Relaxed structures from a DFT study of the gas-phase reaction CH3CH2OH + SiF(OSiH3)3 → HF + Si(OSiH3)3(OCH2CH3); second reactant: a molecular model of a fluoride, surface modeled: silica

They can include metastable forms and fragments. Learned potentials proposed many of the starting structures.

The reactants' complex (2 C, 1 F, 15 H, 4 O and 4 Si atoms, singlet), relaxed in ωB97X-D3(BJ):
26
pbc="F F F"
C 0.983 -1.855 -3.14
H 1.76 -1.996 -3.907
H 0.163 -1.266 -3.577
H 0.589 -2.85 -2.874
C 1.562 -1.153 -1.922
H 2.407 -1.727 -1.5
H 1.945 -0.157 -2.192
O 0.583 -0.917 -0.91
H 0.2 -1.756 -0.624
F -1.378 -1.342 0.996
Si -1.129 0.207 1.309
O -1.495 1.072 0.007
Si -1.489 1.106 -1.635
H -1.937 -0.19 -2.2
H -2.459 2.159 -2.031
H -0.155 1.475 -2.166
O -2.113 0.607 2.523
Si -1.908 1.176 4.053
H -1.151 2.454 4.027
H -1.17 0.185 4.876
H -3.253 1.404 4.631
O 0.393 0.409 1.8
Si 1.911 0.665 1.218
H 2.637 -0.614 1.04
H 2.619 1.468 2.248
H 1.884 1.434 -0.049
